Relaxed structures from a DFT study of P on Ru's site at the intrinsic stacking fault on (111) in Ru (Fm-3m)

They can include metastable forms, forms that only their symmetry keeps from distorting, and reference structures, such as a clean host or a free molecule. Many lattices were held, and may come from another functional. Learned potentials proposed many of the starting structures, and made any amorphous part.

A periodic cell with the fault and a point defect at one site (1 P and 131 Ru atoms), relaxed in r2SCAN:
132
Lattice="8.0307 -4.6366 0 0 9.2731 0 0 0 23.9451" pbc="T T T"
Ru 6.692 -2.318 0.046
Ru 0.001 0.001 0.048
Ru 2.676 0.001 0.048
Ru 5.355 0 0.044
Ru 8.03 0.001 0.044
Ru 1.338 2.317 0.048
Ru 4.016 2.319 0.046
Ru 6.692 2.317 0.044
Ru 2.678 4.638 0.044
Ru 5.353 4.637 0.044
Ru 1.338 6.954 0.046
Ru 4.016 6.954 0.044
Ru 5.357 -3.09 2.229
Ru 1.338 -0.773 2.226
Ru 4.014 -0.772 2.235
Ru 6.693 -0.776 2.229
Ru 0 1.546 2.226
Ru 2.677 1.546 2.226
Ru 5.35 1.546 2.229
Ru 1.338 3.862 2.235
Ru 4.014 3.86 2.229
Ru 6.694 3.865 2.235
Ru 0.002 6.185 2.229
Ru 2.674 6.185 2.229
Ru 5.349 -1.543 4.415
Ru 8.029 -1.543 4.419
Ru 1.338 0.773 4.419
Ru 4.019 0.773 4.419
Ru 6.692 0.773 4.427
Ru 2.679 3.094 4.419
Ru 5.358 3.094 4.415
Ru 8.029 3.088 4.419
Ru 1.338 5.404 4.415
Ru 4.015 5.409 4.427
Ru 6.689 5.41 4.419
Ru 2.678 7.725 4.419
Ru 6.705 -2.326 6.632
Ru 0.007 0.004 6.59
Ru 2.67 0.004 6.59
Ru 5.361 -0.001 6.586
Ru 8.028 0.007 6.586
Ru 1.338 2.31 6.59
Ru 4.003 2.311 6.632
Ru 6.688 2.313 6.586
Ru 2.679 4.643 6.586
Ru 5.347 4.635 6.586
Ru 4.02 6.949 6.586
Ru 1.338 6.969 6.632
Ru 5.359 -3.084 8.802
Ru 8.01 -3.079 8.775
Ru 4.017 -0.774 8.797
Ru 6.689 -0.781 8.802
Ru 2.698 1.557 8.775
Ru 5.349 1.552 8.802
Ru 1.338 3.866 8.797
Ru 4.019 3.856 8.802
Ru 6.69 3.863 8.797
Ru 0.008 6.183 8.802
Ru 2.668 6.183 8.802
Ru 1.338 8.476 8.775
P 1.338 0.773 10.93
Ru 2.688 -1.536 10.958
Ru 5.356 -1.547 10.966
Ru 4.013 0.758 10.958
Ru 6.692 0.773 10.966
Ru 0.014 3.096 10.958
Ru 2.663 3.096 10.958
Ru 5.351 3.09 10.966
Ru 8.019 3.101 10.958
Ru 1.338 5.412 10.966
Ru 4.015 5.409 10.966
Ru 6.695 5.394 10.958
Ru 5.355 -3.091 13.07
Ru 1.338 -0.759 13.079
Ru 4.018 -0.774 13.077
Ru 6.693 -0.774 13.07
Ru 0.012 1.539 13.079
Ru 2.665 1.539 13.079
Ru 5.352 1.546 13.07
Ru 1.338 3.867 13.077
Ru 4.015 3.863 13.07
Ru 6.69 3.862 13.077
Ru 0.001 6.183 13.07
Ru 2.676 6.183 13.07
Ru 6.688 -3.844 15.238
Ru 8.011 -1.551 15.238
Ru 5.361 -1.549 15.228
Ru 1.338 0.773 15.198
Ru 4.02 0.792 15.238
Ru 6.692 0.773 15.235
Ru 2.696 3.085 15.238
Ru 5.347 3.087 15.228
Ru 1.338 5.417 15.228
Ru 4.015 5.409 15.235
Ru 0.015 7.714 15.238
Ru 2.662 7.714 15.238
Ru 4.014 -2.314 17.439
Ru 6.697 -2.321 17.436
Ru 2.683 -0.004 17.448
Ru 5.349 -0.001 17.439
Ru 1.338 2.326 17.448
Ru 4.011 2.316 17.436
Ru 6.694 2.323 17.439
Ru 0.003 4.633 17.439
Ru 2.674 4.633 17.439
Ru 5.359 4.636 17.439
Ru 8.024 4.633 17.448
Ru 1.338 6.96 17.436
Ru 1.338 -0.769 19.614
Ru 4.015 -0.773 19.612
Ru 6.692 -0.771 19.618
Ru 0.003 1.544 19.614
Ru 2.674 1.544 19.614
Ru 5.356 1.545 19.618
Ru 8.03 1.544 19.618
Ru 1.338 3.863 19.612
Ru 4.016 3.866 19.618
Ru 6.693 3.864 19.612
Ru 2.678 6.181 19.618
Ru 5.352 6.182 19.618
Ru 6.693 -3.863 21.804
Ru 2.676 -1.546 21.804
Ru 5.355 -1.546 21.807
Ru 1.338 0.773 21.803
Ru 4.015 0.774 21.804
Ru 6.692 0.773 21.803
Ru -0.001 3.09 21.804
Ru 2.677 3.09 21.804
Ru 5.353 3.091 21.807
Ru 1.338 5.41 21.807
Ru 4.015 5.409 21.803
Ru 0.001 7.728 21.804

A periodic cell with the fault and a point defect at one site (1 P and 131 Ru atoms), relaxed in r2SCAN:
132
Lattice="8.0307 -4.6366 0 0 9.2731 0 0 0 23.9451" pbc="T T T"
Ru 4.014 -2.317 0.044
Ru 6.694 -2.318 0.044
Ru 0.002 0.001 0.047
Ru 2.677 -0.001 0.045
Ru 5.352 0.001 0.047
Ru 1.338 2.319 0.045
Ru 4.016 2.319 0.045
Ru 6.691 2.319 0.044
Ru 0 4.635 0.044
Ru 2.677 4.634 0.047
Ru 5.353 4.635 0.044
Ru 1.339 6.956 0.044
Ru 5.354 -3.091 2.238
Ru 8.03 -3.094 2.23
Ru 4.018 -0.772 2.23
Ru 6.688 -0.77 2.227
Ru 2.677 1.546 2.231
Ru 5.355 1.543 2.23
Ru 1.34 3.866 2.23
Ru 4.014 3.866 2.23
Ru 6.696 3.866 2.227
Ru 0 6.182 2.238
Ru 2.677 6.178 2.227
Ru 1.336 8.501 2.23
Ru 5.355 -1.554 4.414
Ru 2.677 -1.537 4.449
Ru 1.345 0.776 4.419
Ru 4.009 0.776 4.419
Ru 6.7 0.776 4.414
Ru 0.008 3.087 4.449
Ru 2.677 3.084 4.419
Ru 5.346 3.087 4.449
Ru 8.029 3.083 4.414
Ru 1.332 5.415 4.414
Ru 4.022 5.415 4.414
Ru 6.684 5.412 4.414
Ru 6.698 -2.312 6.594
Ru 0.003 0.001 6.605
Ru 2.677 -0.014 6.587
Ru 5.351 0.001 6.605
Ru 8.028 -0.008 6.594
Ru 1.327 2.325 6.587
Ru 4.027 2.325 6.587
Ru 6.686 2.325 6.594
Ru 2.677 4.634 6.605
Ru 5.356 4.628 6.594
Ru 1.347 6.957 6.594
Ru 4.007 6.957 6.594
P 2.677 1.546 8.688
Ru 5.354 -3.091 8.809
Ru 8.001 -3.1 8.798
Ru 4.038 -0.794 8.798
Ru 6.689 -0.771 8.804
Ru 5.383 1.537 8.798
Ru 1.331 3.894 8.798
Ru 4.023 3.894 8.798
Ru 6.696 3.866 8.804
Ru 0 6.182 8.809
Ru 2.677 6.178 8.804
Ru 1.316 8.479 8.798
Ru 2.677 -1.543 10.963
Ru 5.356 -1.548 10.969
Ru 1.354 0.782 10.96
Ru 4 0.782 10.96
Ru 6.695 0.771 10.969
Ru 0.002 3.09 10.963
Ru 2.677 3.073 10.96
Ru 5.352 3.09 10.963
Ru 8.028 3.089 10.969
Ru 1.338 5.413 10.969
Ru 4.016 5.413 10.969
Ru 6.689 5.408 10.969
Ru 5.354 -3.091 13.08
Ru 1.336 -0.769 13.069
Ru 4.018 -0.769 13.069
Ru 6.695 -0.774 13.066
Ru 0.001 1.541 13.069
Ru 2.677 1.546 13.075
Ru 5.352 1.541 13.069
Ru 1.343 3.865 13.069
Ru 4.011 3.865 13.069
Ru 6.69 3.862 13.066
Ru 0 6.182 13.08
Ru 2.677 6.185 13.066
Ru 2.677 -1.538 15.217
Ru 5.355 -1.545 15.236
Ru 1.335 0.771 15.235
Ru 4.019 0.771 15.235
Ru 6.692 0.772 15.236
Ru 0.006 3.087 15.217
Ru 2.677 3.095 15.235
Ru 5.347 3.087 15.217
Ru 8.03 3.092 15.236
Ru 1.34 5.41 15.236
Ru 4.014 5.41 15.236
Ru 6.693 5.408 15.236
Ru 4.016 -2.319 17.442
Ru 6.691 -2.318 17.442
Ru 2.677 0.002 17.439
Ru 5.356 -0.001 17.442
Ru 1.34 2.317 17.439
Ru 4.014 2.317 17.439
Ru 6.693 2.318 17.442
Ru -0.001 4.637 17.442
Ru 2.677 4.639 17.442
Ru 5.354 4.637 17.442
Ru 8.029 4.635 17.442
Ru 1.338 6.954 17.442
Ru 5.354 -3.091 19.609
Ru 1.341 -0.773 19.614
Ru 4.013 -0.773 19.614
Ru 6.694 -0.774 19.615
Ru 0.001 1.548 19.614
Ru 2.677 1.546 19.612
Ru 5.353 1.548 19.614
Ru 1.337 3.862 19.614
Ru 4.017 3.862 19.614
Ru 6.691 3.863 19.615
Ru 0 6.182 19.609
Ru 2.677 6.184 19.615
Ru 6.692 -3.864 21.805
Ru 2.677 -1.546 21.806
Ru 5.355 -1.546 21.805
Ru 1.338 0.772 21.808
Ru 4.016 0.772 21.808
Ru 6.693 0.772 21.805
Ru 0 3.091 21.806
Ru 2.677 3.092 21.808
Ru 5.354 3.091 21.806
Ru 1.339 5.41 21.805
Ru 4.015 5.41 21.805
Ru -0.001 7.728 21.805

A periodic cell with the fault and a point defect at one site (1 P and 131 Ru atoms), relaxed in r2SCAN:
132
Lattice="8.0307 -4.6366 0 0 9.2731 0 0 0 23.9451" pbc="T T T"
Ru 4.011 -2.316 0.042
Ru 6.694 -2.315 0.045
Ru 0 0 0.044
Ru 2.678 -0.003 0.045
Ru 1.336 2.321 0.045
Ru 4.02 2.321 0.042
Ru 6.689 2.319 0.045
Ru 0 4.632 0.042
Ru 5.352 4.633 0.045
Ru 1.342 6.955 0.045
Ru 5.354 0 0.052
Ru 2.677 4.637 0.052
Ru 1.333 -0.77 2.228
Ru 4.025 -0.771 2.224
Ru 6.686 -0.766 2.224
Ru 0 1.539 2.228
Ru 5.351 1.537 2.224
Ru 1.344 3.871 2.224
Ru 4.006 3.865 2.224
Ru 6.698 3.867 2.228
Ru 2.68 6.173 2.224
Ru 5.363 -3.097 2.258
Ru 2.667 1.54 2.258
Ru 0 6.193 2.258
Ru 6.68 -3.857 4.402
Ru 5.35 -1.551 4.419
Ru 2.673 -1.543 4.429
Ru 1.35 0.78 4.402
Ru 4.012 0.778 4.419
Ru 6.699 0.773 4.419
Ru 0 3.086 4.429
Ru 2.68 3.085 4.419
Ru 5.358 3.094 4.429
Ru 1.332 5.409 4.419
Ru 4.019 5.415 4.419
Ru 0 7.714 4.402
P 0 0 6.531
Ru 4.015 -2.318 6.594
Ru 6.682 -2.3 6.596
Ru 2.698 0 6.596
Ru 5.354 0 6.591
Ru 1.349 2.337 6.596
Ru 4.016 2.318 6.594
Ru 6.681 2.3 6.596
Ru 0 4.636 6.594
Ru 2.677 4.637 6.591
Ru 5.333 4.636 6.596
Ru 1.349 6.937 6.596
Ru 5.357 -3.093 8.798
Ru 1.353 -0.781 8.815
Ru 4.008 -0.778 8.803
Ru 6.7 -0.776 8.803
Ru 2.674 1.544 8.798
Ru 0 1.562 8.815
Ru 5.353 1.554 8.803
Ru 1.331 3.86 8.803
Ru 4.022 3.859 8.803
Ru 6.678 3.855 8.815
Ru 0 6.186 8.798
Ru 2.678 6.191 8.803
Ru 2.669 -1.541 10.939
Ru 0 3.082 10.939
Ru 5.362 3.096 10.939
Ru 6.692 -3.863 10.966
Ru 5.352 -1.546 10.966
Ru 1.339 0.773 10.966
Ru 4.016 0.775 10.966
Ru 6.694 0.771 10.966
Ru 2.679 3.09 10.966
Ru 1.337 5.408 10.966
Ru 4.015 5.412 10.966
Ru 0 7.727 10.966
Ru 5.355 -3.092 13.069
Ru 1.337 -0.772 13.074
Ru 4.014 -0.773 13.068
Ru 6.694 -0.774 13.068
Ru 0 1.544 13.074
Ru 2.675 1.545 13.069
Ru 5.354 1.547 13.068
Ru 1.337 3.863 13.068
Ru 4.017 3.863 13.068
Ru 6.693 3.864 13.074
Ru 0 6.184 13.069
Ru 2.676 6.184 13.068
Ru 6.698 -3.867 15.237
Ru 2.677 -1.546 15.229
Ru 5.351 -1.54 15.234
Ru 1.332 0.769 15.237
Ru 4.022 0.773 15.234
Ru 6.689 0.767 15.234
Ru 0 3.092 15.229
Ru 2.68 3.096 15.234
Ru 5.353 3.091 15.229
Ru 1.342 5.404 15.234
Ru 4.009 5.409 15.234
Ru 0 7.734 15.237
Ru 4.018 -2.32 17.441
Ru 6.69 -2.32 17.441
Ru 0 0 17.439
Ru 2.677 0.003 17.441
Ru 5.354 0 17.438
Ru 1.341 2.317 17.441
Ru 4.013 2.317 17.441
Ru 6.695 2.317 17.441
Ru 0 4.639 17.441
Ru 2.677 4.637 17.438
Ru 5.354 4.639 17.441
Ru 1.336 6.954 17.441
Ru 5.353 -3.091 19.614
Ru 1.339 -0.773 19.617
Ru 4.016 -0.773 19.614
Ru 6.692 -0.772 19.614
Ru 0 1.546 19.617
Ru 2.678 1.546 19.614
Ru 5.353 1.545 19.614
Ru 1.338 3.864 19.614
Ru 4.015 3.863 19.614
Ru 6.691 3.863 19.617
Ru 0 6.181 19.614
Ru 2.677 6.182 19.614
Ru 6.692 -3.864 21.804
Ru 2.677 -1.545 21.808
Ru 5.354 -1.548 21.805
Ru 1.339 0.773 21.804
Ru 4.013 0.773 21.805
Ru 6.694 0.774 21.805
Ru 0 3.091 21.808
Ru 2.676 3.089 21.805
Ru 5.354 3.091 21.808
Ru 1.337 5.411 21.805
Ru 4.017 5.41 21.805
Ru 0 7.727 21.804

A periodic cell with the fault and a point defect at one site (1 P and 131 Ru atoms), relaxed in r2SCAN:
132
Lattice="8.0307 -4.6366 0 0 9.2731 0 0 0 23.9451" pbc="T T T"
Ru 6.696 -2.315 0.043
Ru 2.677 -0.013 0.031
Ru 8.029 -0.005 0.043
Ru 1.327 2.325 0.031
Ru 4.027 2.325 0.031
Ru 6.689 2.322 0.043
Ru 5.355 4.632 0.043
Ru 1.343 6.956 0.043
Ru 4.011 6.956 0.043
Ru 0.005 0.003 0.05
Ru 5.349 0.003 0.05
Ru 2.677 4.631 0.05
Ru 5.354 -3.091 2.23
Ru 8.006 -3.092 2.229
Ru 4.028 -0.794 2.229
Ru 6.693 -0.773 2.229
P 2.677 1.546 2.228
Ru 5.379 1.545 2.229
Ru 1.326 3.886 2.229
Ru 4.027 3.886 2.229
Ru 6.692 3.864 2.229
Ru 0 6.182 2.23
Ru 2.677 6.183 2.229
Ru 1.326 8.479 2.229
Ru 2.677 -1.541 4.415
Ru 5.355 -1.54 4.423
Ru 1.328 0.766 4.431
Ru 4.026 0.766 4.431
Ru 6.689 0.769 4.423
Ru 0.004 3.089 4.415
Ru 2.677 3.104 4.431
Ru 5.35 3.089 4.415
Ru 8.029 3.096 4.423
Ru 1.344 5.408 4.423
Ru 4.01 5.408 4.423
Ru 6.696 5.406 4.423
Ru 6.685 -2.316 6.598
Ru 0.012 0.007 6.559
Ru 2.677 0.005 6.595
Ru 5.342 0.007 6.559
Ru 8.025 0.005 6.598
Ru 1.343 2.316 6.595
Ru 4.011 2.316 6.595
Ru 6.699 2.32 6.598
Ru 2.677 4.623 6.559
Ru 5.359 4.642 6.598
Ru 1.337 6.948 6.598
Ru 4.017 6.948 6.598
Ru 5.354 -3.091 8.791
Ru 8.029 -3.088 8.801
Ru 4.013 -0.775 8.801
Ru 6.696 -0.775 8.805
Ru 2.677 1.546 8.802
Ru 5.355 1.549 8.801
Ru 1.335 3.863 8.801
Ru 4.019 3.863 8.801
Ru 6.688 3.862 8.805
Ru 0 6.182 8.791
Ru 2.677 6.186 8.805
Ru 1.34 8.498 8.801
Ru 6.692 -3.864 10.963
Ru 2.677 -1.546 10.959
Ru 5.355 -1.546 10.963
Ru 1.338 0.773 10.963
Ru 4.015 0.773 10.963
Ru 6.693 0.772 10.963
Ru 0 3.091 10.959
Ru 2.677 3.091 10.963
Ru 5.354 3.091 10.959
Ru 1.339 5.41 10.963
Ru 4.015 5.41 10.963
Ru -0.001 7.727 10.963
Ru 5.354 -3.091 13.068
Ru 1.339 -0.772 13.068
Ru 4.015 -0.772 13.068
Ru 6.692 -0.772 13.071
Ru 0 1.546 13.068
Ru 2.677 1.546 13.07
Ru 5.353 1.546 13.068
Ru 1.339 3.863 13.068
Ru 4.015 3.863 13.068
Ru 6.693 3.864 13.071
Ru 0 6.182 13.068
Ru 2.677 6.181 13.071
Ru 6.693 -3.864 15.233
Ru 5.354 -1.545 15.233
Ru 8.029 -1.545 15.234
Ru 1.338 0.772 15.236
Ru 4.016 0.772 15.236
Ru 6.692 0.773 15.233
Ru 2.677 3.092 15.236
Ru 5.355 3.092 15.234
Ru 1.339 5.409 15.233
Ru 4.015 5.409 15.233
Ru 0 7.728 15.233
Ru 2.677 7.726 15.234
Ru 4.014 -2.318 17.44
Ru 6.693 -2.317 17.44
Ru -0.001 0 17.446
Ru 2.677 0 17.44
Ru 5.355 0 17.446
Ru 1.339 2.318 17.44
Ru 4.015 2.318 17.44
Ru 6.691 2.319 17.44
Ru -0.001 4.635 17.44
Ru 2.677 4.637 17.446
Ru 5.354 4.635 17.44
Ru 1.34 6.955 17.44
Ru 5.354 -3.091 19.623
Ru 8.029 -3.092 19.614
Ru 4.017 -0.773 19.614
Ru 6.689 -0.771 19.61
Ru 2.677 1.546 19.613
Ru 5.355 1.544 19.614
Ru 1.339 3.866 19.614
Ru 4.015 3.866 19.614
Ru 6.696 3.866 19.61
Ru 0 6.182 19.623
Ru 2.677 6.178 19.61
Ru 1.337 8.5 19.614
Ru 5.359 -1.553 21.799
Ru 2.677 -1.531 21.84
Ru 1.344 0.776 21.804
Ru 4.01 0.776 21.804
Ru 6.701 0.773 21.799
Ru 0.013 3.084 21.84
Ru 2.677 3.085 21.804
Ru 5.341 3.084 21.84
Ru 8.026 3.083 21.799
Ru 1.334 5.417 21.799
Ru 4.02 5.417 21.799
Ru 6.683 5.409 21.799

A periodic cell with the fault and a point defect at one site (1 P and 131 Ru atoms), relaxed in r2SCAN:
132
Lattice="8.0307 -4.6366 0 0 9.2731 0 0 0 23.9451" pbc="T T T"
Ru 4.015 -2.318 0.044
Ru 6.681 -2.299 0.044
P 0 0 0.044
Ru 2.699 0 0.044
Ru 5.354 0 0.044
Ru 1.349 2.337 0.044
Ru 4.015 2.318 0.044
Ru 6.681 2.299 0.044
Ru 0 4.637 0.044
Ru 2.677 4.637 0.044
Ru 5.332 4.637 0.044
Ru 1.349 6.936 0.044
Ru 5.358 -3.093 2.223
Ru 1.352 -0.781 2.241
Ru 4.012 -0.776 2.231
Ru 6.697 -0.774 2.231
Ru 2.673 1.543 2.223
Ru 0 1.562 2.241
Ru 5.353 1.551 2.231
Ru 1.333 3.862 2.231
Ru 4.019 3.86 2.231
Ru 6.678 3.856 2.241
Ru 0 6.187 2.223
Ru 2.678 6.187 2.231
Ru 6.698 -3.867 4.421
Ru 2.662 -1.537 4.387
Ru 5.35 -1.539 4.425
Ru 1.333 0.77 4.421
Ru 4.023 0.773 4.425
Ru 6.688 0.766 4.425
Ru 0 3.074 4.387
Ru 2.68 3.098 4.425
Ru 5.369 3.1 4.387
Ru 1.342 5.403 4.425
Ru 4.008 5.409 4.425
Ru 0 7.734 4.421
Ru 4.018 -2.32 6.597
Ru 6.691 -2.316 6.593
Ru 0 0 6.594
Ru 2.68 0 6.593
Ru 5.354 0 6.585
Ru 1.34 2.32 6.593
Ru 4.012 2.317 6.597
Ru 6.691 2.316 6.593
Ru 0 4.64 6.597
Ru 2.677 4.637 6.585
Ru 5.351 4.637 6.593
Ru 1.339 6.952 6.593
Ru 5.356 -3.092 8.797
Ru 1.339 -0.773 8.801
Ru 4.014 -0.773 8.8
Ru 6.694 -0.774 8.8
Ru 0 1.546 8.801
Ru 2.675 1.544 8.797
Ru 5.354 1.547 8.8
Ru 1.337 3.863 8.8
Ru 4.017 3.863 8.8
Ru 6.692 3.864 8.801
Ru 0 6.184 8.797
Ru 2.677 6.184 8.8
Ru 6.692 -3.863 10.962
Ru 2.677 -1.546 10.961
Ru 5.355 -1.546 10.963
Ru 1.339 0.773 10.962
Ru 4.015 0.772 10.963
Ru 6.692 0.773 10.963
Ru 0 3.091 10.961
Ru 2.676 3.091 10.963
Ru 5.354 3.091 10.961
Ru 1.339 5.41 10.963
Ru 4.016 5.409 10.963
Ru 0 7.727 10.962
Ru 5.354 -3.091 13.073
Ru 1.339 -0.773 13.072
Ru 4.015 -0.772 13.07
Ru 6.692 -0.773 13.07
Ru 0 1.546 13.072
Ru 2.677 1.546 13.073
Ru 5.355 1.546 13.07
Ru 1.339 3.863 13.07
Ru 4.016 3.864 13.07
Ru 6.692 3.863 13.072
Ru 0 6.182 13.073
Ru 2.676 6.182 13.07
Ru 6.692 -3.864 15.232
Ru 2.675 -1.544 15.237
Ru 5.354 -1.547 15.234
Ru 1.339 0.773 15.232
Ru 4.014 0.773 15.234
Ru 6.694 0.774 15.234
Ru 0 3.089 15.237
Ru 2.677 3.089 15.234
Ru 5.356 3.092 15.237
Ru 1.337 5.41 15.234
Ru 4.017 5.41 15.234
Ru 0 7.727 15.232
Ru 4.012 -2.317 17.437
Ru 6.691 -2.316 17.441
Ru 0 0 17.44
Ru 2.68 0 17.441
Ru 5.354 0 17.449
Ru 1.339 2.321 17.441
Ru 4.018 2.32 17.437
Ru 6.691 2.316 17.441
Ru 0 4.633 17.437
Ru 2.677 4.637 17.449
Ru 5.351 4.636 17.441
Ru 1.34 6.953 17.441
Ru 5.369 -3.1 19.646
Ru 1.333 -0.77 19.612
Ru 4.023 -0.773 19.609
Ru 6.688 -0.766 19.609
Ru 0 1.539 19.612
Ru 2.662 1.537 19.646
Ru 5.35 1.539 19.609
Ru 1.342 3.87 19.609
Ru 4.008 3.864 19.609
Ru 6.698 3.867 19.612
Ru 0 6.2 19.646
Ru 2.68 6.176 19.609
Ru 6.678 -3.856 21.793
Ru 5.353 -1.551 21.802
Ru 2.673 -1.543 21.81
Ru 1.352 0.781 21.793
Ru 4.012 0.776 21.802
Ru 6.697 0.774 21.802
Ru 0 3.086 21.81
Ru 2.678 3.086 21.802
Ru 5.358 3.093 21.81
Ru 1.333 5.411 21.802
Ru 4.019 5.413 21.802
Ru 0 7.711 21.793
